Relaxed crystal structures

MgSnS2 (R-3m), relaxed in r2SCAN+rVV10:
{"group": "R-3m", "cell": {"a": 3.876, "c": 19.465}, "sites": [["Mg", "3a", 0, 0, 0], ["Sn", "3b", 0, 0, 0.5], ["S", "6c", 0, 0, 0.2606]]}

Mg3GeS4 (Pm-3m), relaxed in r2SCAN+rVV10:
{"group": "Pm-3m", "cell": {"a": 5.241}, "sites": [["Ge", "1a", 0, 0, 0], ["Mg", "3c", 0, 0.5, 0.5], ["S", "3d", 0.5, 0, 0], ["S", "1b", 0.5, 0.5, 0.5]]}

MgIn2SeS3 (C2/m), relaxed in r2SCAN+rVV10:
{"group": "I2/m", "cell": {"a": 7.647, "b": 7.681, "c": 10.889, "beta": 89.35}, "sites": [["Mg", "2a", 0, 0, 0], ["Mg", "2d", 0.5, 0, 0], ["In", "4f", 0.25, 0.25, 0.75], ["In", "4i", 0.2645, 0, 0.3928], ["Se", "4i", 0.9988, 0, 0.2448], ["S", "4i", 0.5148, 0, 0.2417], ["S", "8j", 0.2519, 0.2737, 0.5109]]}

LiMgInS3 (Imm2), relaxed in r2SCAN+rVV10:
{"group": "Imm2", "cell": {"a": 3.707, "b": 5.262, "c": 11.178}, "sites": [["In", "2a", 0, 0, 0], ["Mg", "2a", 0, 0, 0.334], ["Li", "2a", 0, 0, 0.6575], ["S", "2b", 0, 0.5, 0.9916], ["S", "2b", 0, 0.5, 0.3374], ["S", "2b", 0, 0.5, 0.6654]]}

LiMg2InS4 (P4/mmm), relaxed in r2SCAN:
{"group": "P4/mmm", "cell": {"a": 5.211, "c": 5.309}, "sites": [["In", "1a", 0, 0, 0], ["Li", "1c", 0.5, 0.5, 0], ["Mg", "2e", 0, 0.5, 0.5], ["S", "2f", 0, 0.5, 0], ["S", "1b", 0, 0, 0.5], ["S", "1d", 0.5, 0.5, 0.5]]}

Mg3CdIn8S16 (P2/m), relaxed in r2SCAN+rVV10:
{"group": "P2/m", "cell": {"a": 7.574, "b": 7.669, "c": 10.724, "beta": 89.99}, "sites": [["Cd", "1a", 0, 0, 0], ["Mg", "1d", 0.5, 0, 0], ["Mg", "1h", 0.5, 0.5, 0.5], ["Mg", "1f", 0, 0.5, 0.5], ["In", "4o", 0.2515, 0.2508, 0.7485], ["In", "2m", 0.2508, 0, 0.3871], ["In", "2n", 0.7487, 0.5, 0.8833], ["S", "2m", 0.9846, 0, 0.2491], ["S", "2m", 0.5108, 0, 0.2423], ["S", "2n", 0.4885, 0.5, 0.7396], ["S", "2n", 0.0119, 0.5, 0.7419], ["S", "4o", 0.2506, 0.2731, 0.5077], ["S", "4o", 0.2571, 0.2329, 0.9899]]}

MgIn2SeS3 (P41), relaxed in r2SCAN+rVV10:
{"group": "P4_1", "cell": {"a": 7.691, "c": 10.811}, "sites": [["Mg", "4a", -0.0045, 0.2348, 0], ["In", "4a", 0.502, 0.2349, 0.9947], ["In", "4a", 0.2387, 0.2547, 0.3776], ["Se", "4a", 0.5191, 0.2449, 0.2444], ["S", "4a", 0.9843, 0.2448, 0.2389], ["S", "4a", 0.2464, 0.9907, 0.51], ["S", "4a", 0.2448, 0.5252, 0.5051]]}

Mg2In4SeS7 (Cm), relaxed in r2SCAN+rVV10:
{"group": "Im", "cell": {"a": 7.598, "b": 7.658, "c": 10.793, "beta": 89.7}, "sites": [["Mg", "2a", 0, 0, 0], ["Mg", "2a", 0.4997, 0, 0.0068], ["In", "4b", 0.2505, 0.2488, 0.7571], ["In", "2a", 0.2635, 0, 0.3983], ["In", "2a", 0.7488, 0, 0.6204], ["Se", "2a", 0.9989, 0, 0.2482], ["S", "2a", 0.5153, 0, 0.2485], ["S", "2a", 0.0117, 0, 0.7619], ["S", "2a", 0.489, 0, 0.7653], ["S", "4b", 0.2519, 0.2734, 0.5167], ["S", "4b", 0.7501, 0.2722, 0.4975]]}

TlMg4In7S16 (P2/m), relaxed in r2SCAN:
{"group": "P2/m", "cell": {"a": 7.682, "b": 7.606, "c": 10.749, "beta": 89.88}, "sites": [["Tl", "1a", 0, 0, 0], ["In", "1d", 0.5, 0, 0], ["In", "1h", 0.5, 0.5, 0.5], ["In", "1f", 0, 0.5, 0.5], ["Mg", "4o", 0.2506, 0.2507, 0.7491], ["In", "2m", 0.2506, 0, 0.3669], ["In", "2n", 0.7477, 0.5, 0.8643], ["S", "2m", 0.0237, 0, 0.7528], ["S", "2m", 0.4788, 0, 0.7578], ["S", "2n", 0.5223, 0.5, 0.2598], ["S", "2n", 0.9794, 0.5, 0.2581], ["S", "4o", 0.25, 0.2631, 0.5082], ["S", "4o", 0.2563, 0.242, 0.9904]]}

Mg2In4SeS7 (Cm), relaxed in r2SCAN:
{"group": "Im", "cell": {"a": 7.73, "b": 7.624, "c": 10.767, "beta": 89.77}, "sites": [["In", "2a", 0, 0, 0], ["In", "2a", 0.4994, 0, -0.0007], ["Mg", "4b", 0.2436, 0.2443, 0.7497], ["In", "2a", 0.2613, 0, 0.3707], ["In", "2a", 0.7456, 0, 0.6329], ["Se", "2a", 0.9797, 0, 0.2475], ["S", "2a", 0.5249, 0, 0.2411], ["S", "2a", 0.0152, 0, 0.758], ["S", "2a", 0.4759, 0, 0.7584], ["S", "4b", 0.2506, 0.2638, 0.5096], ["S", "4b", 0.7494, 0.2634, 0.4914]]}

Mg2In4SeS7 (P-1), relaxed in r2SCAN+rVV10:
{"group": "P-1", "cell": {"a": 7.648, "b": 7.62, "c": 10.776, "alpha": 90.48, "beta": 90.17, "gamma": 90.02}, "sites": [["Mg", "1a", 0, 0, 0], ["Mg", "1h", 0.5, 0.5, 0.5], ["Mg", "2i", 0.2582, 0.2424, 0.2521], ["In", "2i", 0.7458, 0.2456, 0.7484], ["In", "1d", 0.5, 0, 0], ["In", "1g", 0, 0.5, 0.5], ["In", "2i", 0.272, 0.4895, 0.8815], ["In", "2i", 0.7631, 0.99, 0.3758], ["Se", "2i", 0.9882, 0.5057, 0.7493], ["S", "2i", 0.4912, 0.0013, 0.2447], ["S", "2i", 0.25, 0.7665, 0.0073], ["S", "2i", 0.7463, 0.2638, 0.5057], ["S", "2i", 0.5219, 0.5023, 0.7393], ["S", "2i", 0.2504, 0.2277, 0.0129], ["S", "2i", 0.0212, 0.0024, 0.2389], ["S", "2i", 0.7468, 0.731, 0.5107]]}

Mg3ZnIn8S16 (P2/m), relaxed in r2SCAN:
{"group": "P2/m", "cell": {"a": 7.565, "b": 7.646, "c": 10.705, "beta": 89.97}, "sites": [["Zn", "1a", 0, 0, 0], ["Mg", "1d", 0.5, 0, 0], ["Mg", "1h", 0.5, 0.5, 0.5], ["Mg", "1f", 0, 0.5, 0.5], ["In", "4o", 0.249, 0.2494, 0.7508], ["In", "2m", 0.2492, 0, 0.3836], ["In", "2n", 0.7509, 0.5, 0.8858], ["S", "2m", 0.9895, 0, 0.2372], ["S", "2m", 0.5122, 0, 0.2414], ["S", "2n", 0.4874, 0.5, 0.7431], ["S", "2n", 0.0118, 0.5, 0.7416], ["S", "4o", 0.2496, 0.2711, 0.5086], ["S", "4o", 0.2458, 0.225, 0.9926]]}

Mg3ZnIn8S16 (P2/m), relaxed in r2SCAN+rVV10:
{"group": "P2/m", "cell": {"a": 7.536, "b": 7.621, "c": 10.665, "beta": 89.97}, "sites": [["Zn", "1a", 0, 0, 0], ["Mg", "1d", 0.5, 0, 0], ["Mg", "1h", 0.5, 0.5, 0.5], ["Mg", "1f", 0, 0.5, 0.5], ["In", "4o", 0.249, 0.2494, 0.7508], ["In", "2m", 0.2491, 0, 0.3837], ["In", "2n", 0.7509, 0.5, 0.886], ["S", "2m", 0.9897, 0, 0.2372], ["S", "2m", 0.512, 0, 0.2413], ["S", "2n", 0.4876, 0.5, 0.7431], ["S", "2n", 0.0115, 0.5, 0.7416], ["S", "4o", 0.2497, 0.2713, 0.5084], ["S", "4o", 0.2457, 0.2247, 0.9929]]}

Mg3ZnIn8S16 (P-4m2), relaxed in r2SCAN+rVV10:
{"group": "P-4m2", "cell": {"a": 7.582, "c": 10.721}, "sites": [["Zn", "1a", 0, 0, 0], ["Mg", "1c", 0.5, 0.5, 0.5], ["Mg", "2g", 0, 0.5, 0.2492], ["In", "4j", 0.248, 0, 0.3728], ["In", "4k", 0.2483, 0.5, 0.8773], ["S", "4j", 0.2572, 0, 0.1274], ["S", "4k", 0.2353, 0.5, 0.6339], ["S", "4j", 0.2375, 0, 0.6175], ["S", "4k", 0.2644, 0.5, 0.119]]}

Mg3ZnIn8S16 (Pm), relaxed in r2SCAN+rVV10:
{"group": "Pm", "cell": {"a": 7.532, "b": 7.605, "c": 10.673, "beta": 90.24}, "sites": [["In", "1a", 0, 0, 0], ["Mg", "1a", 0.52, 0, 0.0025], ["Mg", "1b", 0.5147, 0.5, 0.5105], ["Mg", "1b", 0.0093, 0.5, 0.5113], ["In", "2c", 0.2673, 0.2602, 0.7541], ["In", "2c", 0.7577, 0.2527, 0.2516], ["In", "1a", 0.2657, 0, 0.3906], ["In", "1a", 0.757, 0, 0.6205], ["Zn", "1b", 0.769, 0.5, 0.884], ["In", "1b", 0.2555, 0.5, 0.1225], ["S", "1a", 0.9981, 0, 0.2476], ["S", "1a", 0.0293, 0, 0.7575], ["S", "1a", 0.5229, 0, 0.2441], ["S", "1a", 0.4975, 0, 0.7633], ["S", "1b", 0.5115, 0.5, 0.752], ["S", "1b", 0.519, 0.5, 0.2646], ["S", "1b", 0.0209, 0.5, 0.7517], ["S", "1b", 0.998, 0.5, 0.2662], ["S", "2c", 0.2622, 0.273, 0.5119], ["S", "2c", 0.7617, 0.2702, 0.4949], ["S", "2c", 0.2644, 0.227, 0.9976], ["S", "2c", 0.7587, 0.2409, 0.0088]]}
